Relaxed structures: amorphous SiO2/HfO2 with an oxide layer of 75% Yb and 25% P

Each slab has the added oxide between SiO2 below and HfO2 above. Learned potentials melted, quenched and relaxed it. DFT then relaxed only its middle, for up to 12 steps.

A slab (Hf24O110P2Si24Yb6), relaxed in r2SCAN:
166
Lattice="10.5 0 0 0 10.5 0 0 0 30" pbc="T T F"
O 9.397 2.346 5.455
O 0.727 4.237 5.488
O 8.346 4.826 5.462
O 1.41 1.772 5.925
Si 9.644 3.925 5.857
O 10.32 10.194 5.946
O 3.377 3.662 6.132
O 6.551 6.678 6.068
Si 10.37 1.303 6.241
Si 1.814 3.294 6.335
O 2.364 9.515 6.45
Si 7.235 5.285 6.578
O 6.019 4.172 6.723
O 4.699 8.564 6.674
Si 0.819 9.331 6.901
O 4.219 6.012 6.993
Si 4.443 4.417 7.116
Si 5.361 7.169 7.061
O 0.429 7.787 7.229
O 9.6 4.135 7.444
Si 3.451 9.07 7.578
O 9.992 1.498 7.822
O 1.483 3.366 7.933
O 7.773 5.666 8.088
O 2.749 7.837 8.416
O 0.869 9.965 8.401
O 4.112 3.984 8.641
Si 0.24 4.218 8.562
Si 1.226 7.245 8.577
O 5.928 7.349 8.588
O 4.053 10.207 8.581
O 0.948 5.666 8.674
Si 10.428 0.563 9.076
Si 7.354 6.841 9.111
O 8.299 8.155 9.279
O 6.664 10.209 9.35
Si 5.158 0.182 9.675
O 5.12 1.801 9.794
O 9.102 0.189 9.88
Si 4.378 3.228 10.029
O 10.12 3.646 9.97
O 0.535 7.699 9.976
Si 7.947 9.538 10.07
O 0.858 1.223 10.269
O 7.028 6.217 10.534
O 2.934 2.926 10.722
O 5.309 4.232 10.891
O 2.369 9.117 10.926
O 4.872 9.971 11.097
Si 1.971 1.786 11.326
Si 5.773 5.71 11.404
Si 1.137 8.168 11.389
O 4.46 6.647 11.541
Yb 9.394 2.488 11.699
O 7.928 9.36 11.661
Si 3.496 9.735 11.887
O 2.895 0.731 12.126
O 1.879 6.957 12.222
O 0.032 9.03 12.172
O 0.951 2.401 12.479
O 7.861 3.325 12.849
O 6.531 5.668 12.835
Si 3.427 7.019 12.776
Si 9.105 9.552 12.834
O 3.731 8.632 13.078
O 9.243 0.676 13.15
O 5.204 3.622 13.588
Si 6.746 4.23 13.591
O 3.761 5.908 13.934
O 2.447 3.7 14
O 8.755 8.572 14.025
Si 1.378 2.481 14.135
Si 3.913 4.298 14.328
O 2.039 1.151 14.671
O 10.453 2.898 14.828
O 1.778 7.939 14.859
O 7.127 0.515 15.005
O 7.149 4.802 15.046
Yb 7.978 7.058 15.21
Hf 8.988 1.388 15.424
O 10.24 6.43 15.467
O 4.185 3.941 15.885
P 1.105 7.042 15.853
O 10.312 0.214 16.042
Yb 1.74 10.072 15.98
O 6.814 8.698 16.084
P 6.737 10.208 16.264
O 1.872 5.765 16.376
O 8.5 2.923 16.743
Yb 10.071 4.414 16.726
O 5.34 0.145 16.771
O 8.131 5.944 17.03
O 1.052 7.939 17.121
O 7.841 0.241 17.244
Yb 6.699 4.309 17.159
Hf 2.994 4.368 17.429
O 1.255 3.27 17.541
O 2.598 0.561 17.701
O 4.822 5.413 17.796
Hf 4.623 1.058 18.487
O 6.236 2.531 18.626
O 10.341 5.557 18.583
O 3.513 2.867 18.74
O 9.927 1.387 18.831
Hf 1.334 1.646 18.943
Yb 8.402 6.596 19.008
Hf 1.141 6.968 18.97
O 3.088 7.911 18.995
O 9.962 8.139 19.032
Hf 7.976 1.273 19.108
O 6.406 7.639 19.075
O 7.259 4.871 19.275
O 2.576 5.359 19.28
Hf 4.678 6.629 19.334
O 6.205 0.07 19.355
O 3.801 0.263 20.061
O 1.191 10.299 20.188
O 8.346 10.275 20.44
Hf 6.399 3.647 20.513
Hf 6.63 9.008 20.526
Hf 3.181 3.816 20.581
Hf 2.896 9.182 20.569
Hf 10.023 9.273 20.598
O 1.579 2.605 20.73
O 4.835 5.151 20.67
O 7.935 2.426 20.838
O 1.216 7.757 20.94
O 4.726 2.578 21.031
O 8.258 7.793 21.02
O 4.744 8.081 21.013
O 2.997 3.754 22.625
O 6.497 3.756 22.626
O 9.991 3.758 22.627
O 2.997 9.006 22.637
O 6.498 9.008 22.639
O 9.99 9.009 22.64
O 2.999 1.227 22.823
O 6.5 1.228 22.826
O 9.998 1.23 22.826
O 2.999 6.481 22.829
O 6.501 6.481 22.831
O 10 6.483 22.833
Hf 1.249 2.343 23.108
Hf 4.75 2.342 23.108
Hf 8.248 2.346 23.111
Hf 1.249 7.595 23.122
Hf 4.751 7.594 23.122
Hf 8.249 7.599 23.126
Hf 2.999 5.005 24.211
Hf 6.5 5.005 24.214
Hf 9.999 5.007 24.214
Hf 2.999 10.261 24.218
Hf 6.499 10.26 24.22
Hf 9.998 10.262 24.221
O 1.25 0.908 24.639
O 4.748 0.908 24.64
O 8.249 0.91 24.642
O 1.248 3.713 24.579
O 4.749 3.712 24.58
O 8.247 3.713 24.586
O 1.253 6.153 24.645
O 4.749 6.152 24.644
O 8.251 6.154 24.646
O 1.246 8.966 24.593
O 4.748 8.965 24.594
O 8.246 8.966 24.6

A slab (Hf24O110P2Si24Yb6), relaxed in r2SCAN:
166
Lattice="10.5 0 0 0 10.5 0 0 0 29" pbc="T T F"
O 9.19 0.723 5.071
O 6.332 1.3 5.051
O 3.861 0.31 5.214
O 1.359 10.039 5.297
O 3.289 8.157 5.477
O 3.444 5.372 5.63
Si 7.74 1.018 5.825
Si 10.483 0.13 5.942
Si 4.929 1.329 5.904
Si 2.856 9.693 5.86
O 4.402 2.863 5.984
Si 3.821 6.833 6.256
O 5.456 6.79 6.274
O 7.414 4.981 6.543
O 1.947 3.514 6.629
Si 3.469 4.04 6.58
O 8.003 7.577 6.64
O 7.447 10.14 6.607
O 0.426 1.409 6.812
O 7.867 2.301 6.811
O 9.841 3.925 6.778
O 9.927 9.384 6.816
Si 6.879 6.454 6.968
Si 0.567 2.962 7.204
Si 8.284 3.799 7.239
Si 8.409 9.022 7.245
O 5.157 0.792 7.438
O 3.045 9.826 7.49
O 3.082 6.84 7.735
O 3.98 4.497 8.085
O 5.314 8.679 8.258
Si 4.472 10.071 8.263
O 6.716 6.516 8.588
O 0.556 2.949 8.822
O 8.104 3.951 8.831
O 8.279 9.181 8.837
Si 3.292 5.726 8.856
Si 5.561 7.404 9.323
O 1.946 5.13 9.438
O 4.081 0.08 9.746
O 2.917 2.539 9.711
O 4.331 6.457 9.822
Si 1.641 3.569 9.861
Si 8.93 9.292 10.347
Si 8.086 3.838 10.45
Si 3.603 1.381 10.582
O 9.585 7.825 10.734
O 9.857 0.096 10.769
O 5.977 7.877 10.765
O 8.639 2.354 10.884
O 8.926 5.126 11.059
O 6.637 3.847 11.161
O 1.201 3.733 11.341
O 4.888 1.899 11.357
O 7.689 9.565 11.357
O 2.445 0.935 11.688
Si 9.448 1.319 11.827
Si 9.188 6.591 11.768
Si 6.826 8.358 12.005
Si 5.759 2.958 12.223
O 7.818 7.148 12.487
O 3.142 9.359 12.804
O 10.275 2.195 12.854
O 4.758 4.049 12.868
O 10.305 6.277 12.917
P 2.441 0.157 13.026
O 8.888 0.293 13.234
Yb 0.482 4.093 13.165
O 5.908 8.954 13.161
O 0.879 10.372 13.237
O 6.527 2.059 13.311
O 3.321 6.148 13.682
Si 3.72 4.637 13.94
O 2.374 3.709 14.047
Yb 4.135 8.006 14.142
P 10.096 10.271 14.136
O 2.924 0.979 14.186
Yb 6.747 0.199 14.277
O 9.844 8.816 14.338
Yb 0.362 7.055 14.879
O 6.215 6.372 15.038
O 2.067 8.375 15.094
O 0.084 4.838 15.312
O 10.185 0.576 15.413
O 7.271 8.867 15.394
O 4.333 4.3 15.461
Si 7.34 7.324 15.709
O 4.66 9.569 15.655
Yb 2.958 2.531 15.78
O 8.899 6.922 16.07
O 7.362 0.734 16.279
Hf 2.869 9.338 16.61
O 3.693 6.882 16.694
Si 10.433 4.214 16.797
Hf 5.291 5.564 16.767
O 2.518 0.745 16.916
O 1.191 3.183 17.063
O 9.121 3.217 17.112
Hf 9.072 1.161 17.189
O 6.73 7.18 17.305
Yb 6.181 9.539 17.273
O 6.325 4.125 17.719
O 10.339 5.488 17.838
O 3.706 2.795 17.854
O 1.498 8.386 17.887
Hf 8.734 7.103 18.184
O 4.191 8.894 18.227
O 0.247 0.591 18.336
O 8.178 9.192 18.293
Hf 1.934 1.816 18.587
Hf 3.02 6.997 18.631
O 4.543 5.65 18.782
O 8.164 1.513 18.919
O 5.791 0.392 19.014
Hf 7.777 3.588 19.027
O 8.194 5.578 19.212
Hf 4.394 3.768 19.407
O 1.953 5.495 19.36
Hf 0.811 9.426 19.587
O 2.482 0.206 19.663
O 10.091 7.458 19.695
Hf 4.392 9.908 19.949
O 9.691 3.603 20.047
Hf 0.132 5.415 19.98
Hf 7.714 10.261 20.005
O 2.681 2.921 20.143
O 6.131 3.122 20.15
O 2.625 8.242 20.212
O 6.143 8.807 20.279
O 9.592 9.892 20.434
O 0.848 1.366 21.762
O 4.345 1.367 21.763
O 7.847 1.366 21.763
O 0.849 6.617 21.766
O 4.346 6.616 21.767
O 7.844 6.618 21.767
O 0.846 3.888 21.954
O 4.346 3.889 21.959
O 7.847 3.889 21.957
O 0.846 9.138 21.957
O 4.349 9.141 21.956
O 7.845 9.138 21.96
Hf 2.596 2.771 22.247
Hf 6.096 2.771 22.247
Hf 9.596 2.77 22.247
Hf 2.597 8.021 22.25
Hf 6.095 8.02 22.253
Hf 9.596 8.02 22.251
Hf 0.847 0.105 23.343
Hf 4.348 0.105 23.345
Hf 7.847 0.104 23.346
Hf 0.847 5.354 23.345
Hf 4.346 5.355 23.348
Hf 7.846 5.354 23.346
O 2.595 1.395 23.72
O 6.097 1.389 23.714
O 9.596 1.39 23.716
O 2.596 6.645 23.722
O 6.093 6.64 23.722
O 9.597 6.641 23.72
O 2.594 4.203 23.774
O 6.097 4.199 23.776
O 9.597 4.201 23.774
O 6.096 9.449 23.781
O 2.598 9.455 23.773
O 9.597 9.451 23.777

A slab (Hf24O110P2Si24Yb6), relaxed in r2SCAN:
166
Lattice="10.5 0 0 0 10.5 0 0 0 29" pbc="T T F"
O 3.067 4.83 5.085
O 5.625 4.54 5.205
O 4.667 7.1 5.154
O 2.52 8.545 5.281
O 5.421 1.825 5.466
O 1.335 2.779 5.495
O 0.708 10.421 5.538
Si 4.436 5.567 5.599
O 0.04 7.7 5.615
O 4.965 9.688 5.598
O 9.241 5.176 5.726
Si 4.02 8.399 5.89
O 3.071 0.876 5.987
O 7.597 3.036 5.964
Si 1.106 8.886 5.998
Si 1.522 1.25 6.101
Si 5.995 3.208 6.07
Si 2.011 4.146 6.127
Si 4.64 0.647 6.232
Si 10.241 6.297 6.393
O 1.077 5.396 6.581
Si 8.636 4.002 6.695
O 4.352 5.691 7.22
O 9.753 3.099 7.436
O 2.792 3.655 7.481
O 3.855 8.33 7.519
O 1.115 1.322 7.646
O 5.402 3.393 7.594
O 1.316 8.785 7.625
O 5.012 0.699 7.816
O 9.558 6.74 7.812
O 7.817 4.798 7.851
Si 4.153 4.334 8.079
Si 10.461 2.067 8.454
Si 2.661 8.774 8.542
Si 8.626 5.834 8.781
Si 4.379 0.642 9.322
O 9.615 0.996 9.309
O 3.061 10.169 9.257
O 7.567 6.911 9.375
O 0.618 3.087 9.566
O 3.807 4.744 9.638
O 2.831 7.526 9.63
O 3.87 2.138 9.771
O 9.133 4.913 9.974
O 5.461 0.121 10.395
Si 3.713 6.477 10.519
O 5.295 6.751 10.628
Si 3.686 3.389 10.786
Si 6.891 7.093 10.835
Si 9.532 0.662 10.916
O 7.954 0.552 11.215
Si 0.581 3.263 11.174
O 6.952 8.622 11.287
O 10.321 9.826 11.346
O 2.196 3.365 11.513
Si 8.638 4.731 11.534
Si 6.615 10.181 11.465
O 10.282 1.927 11.716
O 4.801 3.769 11.794
O 2.955 5.957 11.768
O 7.807 6.148 11.832
O 10.276 4.452 12.003
O 7.723 3.588 12.085
Si 10.453 9.351 12.945
O 6.127 10.425 12.987
O 1.546 8.859 13.136
O 9.602 8.036 13.205
Yb 3.072 4.68 13.486
Yb 6.091 3.38 13.586
O 10.179 0.134 13.838
O 4.056 2.652 13.859
O 3.737 8.066 13.963
O 1.617 6.502 14.095
P 2.26 7.915 14.123
O 7.718 1.653 14.173
O 4.95 5.183 14.207
Yb 9.986 2.129 14.325
Si 6.833 0.352 14.411
Yb 9.773 6.393 14.42
O 1.596 2.964 14.469
O 9.161 4.343 14.722
Si 2.948 2.114 14.909
O 2.748 0.543 14.959
O 7.59 9.485 15.033
O 7.64 6.936 15.169
O 5.635 0.65 15.462
O 2.032 8.385 15.627
O 6.516 3.666 15.795
Yb 3.972 9.639 15.784
P 7.188 8.24 15.856
Yb 5.748 5.714 16.019
O 5.669 8.117 16
O 9.426 2.162 16.431
O 3.603 2.638 16.371
O 10.162 7.025 16.372
Hf 8.462 3.901 16.507
O 2.113 5.242 16.732
Hf 1.562 7.032 17.116
Hf 5.62 1.782 17.329
O 7.785 8.261 17.27
O 4.291 0.182 17.664
O 9.933 4.809 17.714
O 7.435 5.444 17.703
O 4.434 5.597 17.669
O 7.174 0.319 17.944
Hf 3.115 3.862 17.889
O 10.351 10.347 17.88
O 7.371 2.794 18.05
Hf 8.978 1.245 18.231
Hf 9.057 6.75 18.155
O 3.069 8.059 18.273
O 4.843 3.037 18.604
O 1.586 2.954 18.69
O 0.464 7.436 18.756
Hf 4.11 6.536 19.329
Hf 0.227 4.088 19.436
O 5.385 8.202 19.396
Hf 7.099 9.371 19.431
Hf 3.853 9.734 19.351
O 9.308 2.774 19.548
Hf 7.246 4.264 19.468
Hf 0.111 9.318 19.489
O 8.732 8.145 19.566
O 2.363 5.469 19.671
O 8.909 5.423 19.928
O 1.98 10.24 19.906
O 8.946 0.094 19.982
O 5.555 0.171 20.015
O 5.705 5.451 19.993
O 3.796 4.149 21.585
O 7.296 4.15 21.583
O 0.299 4.151 21.583
O 0.298 9.401 21.582
O 3.796 9.399 21.583
O 7.298 9.4 21.58
O 0.299 1.427 21.776
O 3.798 1.427 21.777
O 7.297 1.426 21.776
O 0.298 6.677 21.777
O 3.798 6.675 21.78
O 7.299 6.676 21.776
Hf 2.047 0.314 22.067
Hf 5.547 0.313 22.066
Hf 9.048 0.314 22.065
Hf 2.047 5.563 22.069
Hf 5.548 5.562 22.068
Hf 9.048 5.563 22.067
Hf 0.299 2.899 23.166
Hf 3.798 2.898 23.167
Hf 7.298 2.898 23.166
Hf 3.799 8.149 23.167
Hf 7.299 8.149 23.164
Hf 0.298 8.15 23.166
O 2.045 4.194 23.543
O 5.547 4.194 23.542
O 9.048 4.192 23.54
O 2.046 9.444 23.54
O 5.549 9.444 23.539
O 9.046 9.443 23.537
O 2.049 1.751 23.591
O 5.548 1.753 23.591
O 9.047 1.751 23.59
O 2.048 7.002 23.592
O 5.549 7.004 23.59
O 9.048 7.002 23.591

A slab (Hf24O110P2Si24Yb6), relaxed in r2SCAN:
166
Lattice="10.5 0 0 0 10.5 0 0 0 29" pbc="T T F"
O 4.816 9.271 5.006
O 5.303 1.534 5.133
O 2.946 6.941 5.23
O 7.318 10.379 5.218
O 1.127 8.597 5.321
O 5.71 4.229 5.434
Si 5.718 0.02 5.58
O 1.994 0.681 5.65
O 5.503 6.865 5.714
Si 4.252 7.87 5.722
O 0.053 6.23 5.797
O 7.854 5.862 5.932
Si 1.434 7.113 5.915
O 9.991 10.393 5.924
Si 5.011 2.874 6.015
O 3.381 3.003 5.981
O 0.699 2.908 6.09
Si 1.025 9.971 6.149
Si 8.499 0.38 6.23
O 8.59 2.023 6.207
Si 6.28 5.552 6.221
Si 2.096 2.129 6.406
Si 9.253 5.872 6.765
Si 9.8 2.844 6.937
O 5.594 0.103 7.203
O 3.852 8.416 7.189
O 9.397 4.352 7.303
O 1.685 7.072 7.535
O 5.571 2.79 7.559
O 1.512 9.627 7.679
O 8.112 10.235 7.673
O 6.005 5.307 7.822
O 2.183 1.842 8.01
O 9.069 6.907 8.028
Si 2.499 8.381 8.071
O 10.091 1.973 8.274
Si 6.66 10.375 8.385
Si 5.738 3.947 8.698
O 6.856 8.678 8.742
Si 8.272 7.915 9.054
Si 0.961 1.778 9.168
O 9.466 8.953 9.447
O 2.879 8.187 9.586
O 6.961 3.576 9.706
O 4.506 4.283 9.739
O 6.125 0.451 9.781
O 0.858 0.304 9.868
O 7.949 6.934 10.3
O 1.011 2.813 10.447
Si 9.905 10.2 10.363
O 8.891 0.879 10.629
Si 3.798 7.973 10.871
O 5.245 8.612 10.902
Si 4.582 4.898 11.245
O 10.476 6.676 11.218
Si 5.785 10.167 11.2
Si 7.309 3.867 11.289
O 3.92 6.419 11.292
O 8.712 4.673 11.414
Si 8.905 6.293 11.444
O 6.156 5.068 11.721
O 4.487 0.416 11.817
O 2.781 8.686 11.942
O 10.182 9.543 11.854
Si 0.896 2.861 12.104
Hf 0.875 8.04 12.239
O 7.008 9.947 12.181
O 7.245 2.634 12.283
O 3.828 4.146 12.419
O 1.981 1.735 12.647
Yb 8.439 0.91 12.66
O 1.168 4.327 12.736
O 8.387 6.913 12.835
Hf 2.929 0.114 12.939
O 10.013 2.449 12.883
Yb 6.407 7.203 13.41
Hf 2.713 5.139 13.738
O 1.323 9.53 13.766
O 1.405 6.906 13.897
O 5.199 8.891 13.909
O 4.36 6.321 14.492
O 3.726 0.39 14.779
Yb 9.509 3.416 14.76
O 9.447 0.391 14.906
Si 5.146 10.032 15.019
O 6.302 0.655 15.145
O 2.584 4.024 15.232
Hf 0.991 8.354 15.25
O 7.338 7.041 15.313
O 9.248 5.379 15.447
O 7.787 2.711 15.671
O 0.517 2.11 15.835
O 9.686 7.801 15.812
P 8.638 6.664 16.015
P 10.271 0.775 16.095
Yb 2.91 2.158 16.067
Si 6.478 1.933 16.187
O 5.068 2.769 16.278
Hf 4.341 7.16 16.283
O 2.554 8.307 16.378
O 5.172 9.158 16.422
O 0.901 10.2 16.408
O 5.697 6.179 17.239
O 9.556 0.86 17.424
O 3.181 6.005 17.509
O 8.524 6.551 17.554
O 3.508 0.503 17.706
O 6.556 1.213 17.732
Yb 4.62 4.289 17.879
O 2.75 3.005 18.012
Hf 2.15 9.538 18.064
Hf 5.545 9.755 18.372
O 6.678 4.186 18.536
O 3.818 8.533 18.696
O 1.227 8.027 18.949
O 6.64 8.299 18.868
Hf 6.722 6.283 19.028
Yb 10.147 6.563 19.295
Hf 9.828 1.334 19.384
Hf 3.335 1.707 19.378
Hf 6.861 2.434 19.447
O 8.819 2.925 19.373
Hf 2.962 6.74 19.358
O 1.419 0.489 19.539
O 4.855 2.907 19.595
O 1.399 5.542 19.843
O 4.769 5.787 19.764
O 4.872 0.319 19.894
O 8.263 0.379 19.868
O 8.383 5.719 19.953
O 3.114 1.587 21.47
O 6.609 1.584 21.471
O 10.114 1.583 21.476
O 3.116 6.837 21.478
O 6.611 6.833 21.48
O 10.111 6.833 21.48
O 3.108 4.31 21.672
O 6.61 4.309 21.672
O 10.114 4.306 21.671
O 3.11 9.562 21.675
O 6.612 9.556 21.67
O 10.111 9.557 21.667
Hf 1.36 0.173 21.957
Hf 4.862 0.171 21.958
Hf 8.361 0.172 21.957
Hf 1.361 5.422 21.965
Hf 4.86 5.424 21.965
Hf 8.363 5.423 21.963
Hf 3.111 2.834 23.057
Hf 6.609 2.836 23.055
Hf 10.112 2.837 23.058
Hf 3.111 8.087 23.062
Hf 6.612 8.085 23.062
Hf 10.112 8.089 23.059
O 1.369 1.541 23.43
O 4.863 1.541 23.429
O 8.354 1.544 23.427
O 1.367 6.794 23.434
O 4.862 6.79 23.44
O 8.363 6.793 23.436
O 1.359 3.981 23.49
O 4.857 3.981 23.486
O 8.363 3.983 23.483
O 1.357 9.234 23.484
O 4.862 9.231 23.483
O 8.362 9.235 23.483

A slab (Hf24O110P2Si24Yb6), relaxed in r2SCAN:
166
Lattice="10.5 0 0 0 10.5 0 0 0 29" pbc="T T F"
O 3.835 1.949 5.121
O 5.42 7.312 5.12
O 4.566 9.791 5.203
O 7.179 9.641 5.281
O 4.214 4.76 5.368
O 2.009 0.063 5.554
O 0.617 8.298 5.611
O 9.753 10.49 5.613
O 0.619 5.64 5.747
O 2.869 7.014 5.659
Si 5.799 8.831 5.686
Si 3.579 0.453 5.764
Si 4.319 6.324 5.863
O 7.817 1.751 5.97
Si 3.627 3.347 5.967
Si 8.202 0.136 6.093
O 2.006 3.444 6.144
Si 0.658 9.84 6.109
Si 1.352 7.005 6.207
O 9.778 3.491 6.255
Si 0.667 4.243 6.577
Si 8.435 2.931 6.955
O 3.978 0.544 7.342
O 5.976 8.555 7.279
O 4.425 3.103 7.363
O 7.401 4.099 7.478
O 4.625 6.351 7.466
O 0.725 9.852 7.718
O 8.092 10.269 7.688
O 1.272 7.04 7.841
Si 4.677 1.736 8.201
O 0.771 4.534 8.176
O 8.822 2.155 8.322
Si 5.634 7.336 8.292
O 6.238 1.427 8.525
Si 7.788 0.97 8.736
O 6.863 6.361 8.742
Si 1.541 5.743 8.922
Si 6.966 4.754 8.96
Si 0.978 10.154 9.242
O 2.971 5.024 9.259
O 5.518 4.261 9.389
O 3.869 2.267 9.536
O 4.898 7.963 9.597
O 0.443 1.047 9.738
Si 4.028 3.906 9.925
O 8.204 0.29 10.085
O 7.971 4.445 10.213
O 1.673 9.188 10.223
O 0.792 6.178 10.266
O 9.073 7.365 11.102
Si 4.957 7.933 11.238
Si 0.164 1.57 11.307
O 9.67 2.82 11.258
O 4.015 4.072 11.49
O 6.377 7.175 11.531
Si 8.663 4.035 11.639
Si 10.399 6.501 11.578
Si 8.205 0.3 11.694
O 1.632 1.788 11.886
O 3.772 7.025 11.909
O 4.687 9.364 11.945
Si 7.804 7.758 11.986
O 9.801 0.412 12.066
O 7.674 9.338 12.107
O 7.115 1.303 12.197
O 9.691 5.175 12.185
Yb 2.29 8.642 12.223
O 0.741 7.311 12.652
O 7.645 3.842 12.889
Yb 3.965 5.211 13.124
Si 2.377 1.323 13.284
Yb 5.647 0.391 13.384
O 3.902 1.801 13.469
O 2.182 10.254 13.47
O 2.063 4.475 13.572
O 7.913 7.255 13.567
Si 6.88 3.528 14.325
O 5.378 4.181 14.344
O 1.453 2.144 14.408
O 6.524 1.988 14.705
P 1.549 3.671 14.742
O 5.57 7.446 14.678
P 7.04 7.908 14.73
O 7.01 9.417 14.705
O 0.191 4.12 15.185
O 4.551 0.131 15.356
O 7.748 4.212 15.537
Yb 4.549 2.298 15.676
Yb 9.295 5.582 15.684
O 2.625 3.725 15.846
O 7.784 7.272 15.9
O 2.876 7.637 15.908
Hf 4.449 8.803 15.996
O 5.938 2.37 17.478
O 0.766 5.727 17.504
O 5.883 8.8 17.475
O 3.39 2.017 17.59
O 8.56 2.252 17.635
O 8.658 5.629 17.634
O 3.436 9.423 17.637
O 8.518 9.06 17.721
Yb 7.475 0.426 17.807
O 0.901 2.114 17.792
O 3.278 5.572 17.758
O 6.133 5.65 17.796
Hf 2.153 7.345 17.801
O 0.921 9.193 17.761
Hf 2.177 3.869 17.986
Hf 7.402 3.895 17.973
Hf 7.422 7.356 18.07
Hf 2.092 0.42 18.18
Hf 4.777 2.121 19.198
Hf 9.929 2.171 19.182
Hf 4.713 5.641 19.195
Hf 10.071 5.666 19.219
Hf 9.969 9.132 19.185
Hf 4.75 9.18 19.246
O 3.632 7.464 19.255
O 8.92 0.416 19.365
O 3.631 3.805 19.403
O 8.866 3.947 19.444
O 6.114 0.376 19.496
O 8.873 7.335 19.485
O 3.57 0.429 19.583
O 6.162 3.812 19.638
O 0.92 3.994 19.606
O 0.909 7.339 19.613
O 0.865 0.39 19.723
O 6.138 7.473 19.676
O 10.258 2.141 21.31
O 5.003 2.157 21.309
O 5.006 5.647 21.309
O 10.261 5.644 21.311
O 5.005 9.145 21.302
O 10.255 9.15 21.305
O 2.282 2.151 21.509
O 7.532 2.151 21.504
O 2.285 5.648 21.505
O 7.537 5.645 21.498
O 2.282 9.15 21.497
O 7.529 9.146 21.508
Hf 1.167 0.399 21.791
Hf 6.419 0.399 21.791
Hf 1.169 3.899 21.796
Hf 6.416 3.899 21.794
Hf 1.169 7.4 21.789
Hf 6.418 7.394 21.79
Hf 9.003 2.146 22.892
Hf 3.753 2.151 22.895
Hf 3.754 5.65 22.894
Hf 9.002 5.645 22.892
Hf 3.753 9.149 22.885
Hf 9.005 9.146 22.89
O 2.606 0.398 23.316
O 5.045 0.401 23.257
O 7.856 0.4 23.318
O 10.296 0.394 23.264
O 2.605 3.902 23.326
O 5.047 3.902 23.269
O 7.855 3.899 23.32
O 10.296 3.895 23.266
O 2.606 7.403 23.316
O 5.046 7.399 23.261
O 7.856 7.392 23.318
O 10.296 7.401 23.258
